Relaxed point defects in InPt3 (Pm-3m)

Each is one defect in a periodic cell, named by the atoms that it adds and removes. Nearby atoms may have rearranged, and its site needn't be the most stable one. Unless it was free, the lattice is the bulk crystal's, which may come from another functional.

One Pt vacancy (In12Pt35), relaxed in r2SCAN:
47
Lattice="4.0144 8.0288 4.0144 4.0144 4.0144 -8.0288 -8.0288 4.0144 4.0144" pbc="T T T"
In 4.016 4.123 -7.913
In 4.013 7.921 -4.13
Pt -2.006 6.045 -3.991
Pt 1.977 6.016 -4.035
In 0 8.029 -4.014
Pt 6.022 10.036 -4.014
Pt 0.007 2.011 -1.982
Pt -1.999 4.006 -1.971
Pt 2.007 4.014 -2.007
Pt -4.019 6.044 -2.009
Pt 4.008 6.018 -2.032
Pt -1.978 8.044 -2.004
Pt 1.999 7.997 -2.026
Pt 0.011 10.03 -2.012
Pt 3.992 9.974 -2.041
Pt -1.97 12.028 -2.005
Pt 2.007 12.043 -2.007
Pt 5.984 12.058 -2.009
Pt 0.003 5.954 -1.94
In -4.021 8.138 -0.117
Pt -2.016 2.007 0.04
Pt -2.007 6.022 0
Pt 2.016 5.998 0.018
In 0.027 8.016 0.01
In 4.014 8.029 0
Pt -1.998 10.036 -0.04
Pt 2.008 10.026 0.004
Pt 6.013 10.059 -0.018
In 3.989 12.03 0.001
In 0.024 12.056 0.011
In 0.007 3.905 0.117
Pt -4.018 6.089 1.94
Pt -4.025 2.013 2.012
Pt -6.014 4.046 2.026
Pt -2.037 3.999 2.004
Pt 0.005 6 2.009
Pt -2.016 8.037 1.971
Pt 2.021 8.034 2.04
Pt 0 10.036 2.007
Pt -2.021 12.039 1.975
Pt -5.992 6.027 4.035
Pt -2.009 5.999 3.991
In -3.989 8.042 4.014
In -0.024 8.016 4.004
Pt -2.008 10.046 4.011
In -0.027 12.056 4.005
Pt -3.992 10.098 6.055

One In vacancy (In11Pt36), relaxed in r2SCAN:
47
Lattice="4.0144 8.0288 4.0144 4.0144 4.0144 -8.0288 -8.0288 4.0144 4.0144" pbc="T T T"
Pt 2.056 4.014 -6.071
Pt 4.017 5.972 -6.073
Pt 2.007 2.007 -4.014
In 0.002 4.014 -4.017
Pt 2.017 6.011 -4.028
In -0.005 8.024 -4.019
In 4.028 8.029 -4.028
Pt 6.073 10.085 -4.017
Pt -2.054 8.027 -2.054
Pt -0.001 1.961 -1.958
Pt -2.007 4.014 -2.007
Pt 1.993 4.005 -1.999
Pt -0.011 6.026 -2.019
Pt 4.014 6.022 -2.007
Pt 2.008 8.029 -2.008
Pt -0.011 10.028 -2.015
Pt 4.028 10.046 -2.017
Pt 1.999 12.053 -1.993
Pt -1.958 1.961 -0.001
In -4.017 4.014 0.002
In -0.001 4.013 -0.001
Pt -2.019 6.026 -0.011
Pt 2.015 6.03 0.011
In -4.019 8.024 -0.005
In 0 8.029 0
In 4.019 8.034 0.005
Pt -2.015 10.028 -0.011
Pt 2.019 10.032 0.011
In 0.001 12.044 0.001
Pt 1.958 14.096 0.001
Pt -4.014 2.007 2.007
Pt -1.999 4.005 1.993
Pt 2.007 4.014 2.007
Pt -4.028 6.011 2.017
Pt 0.011 6.03 2.015
Pt -2.008 8.029 2.008
Pt 0.011 10.032 2.019
Pt -1.993 12.053 1.999
Pt 0.001 14.096 1.958
Pt -6.071 4.014 2.056
Pt 2.054 8.031 2.054
Pt -6.073 5.972 4.017
Pt -2.007 6.022 4.014
In -4.028 8.029 4.028
In 0.005 8.034 4.019
Pt -2.017 10.046 4.028
Pt -4.017 10.085 6.073
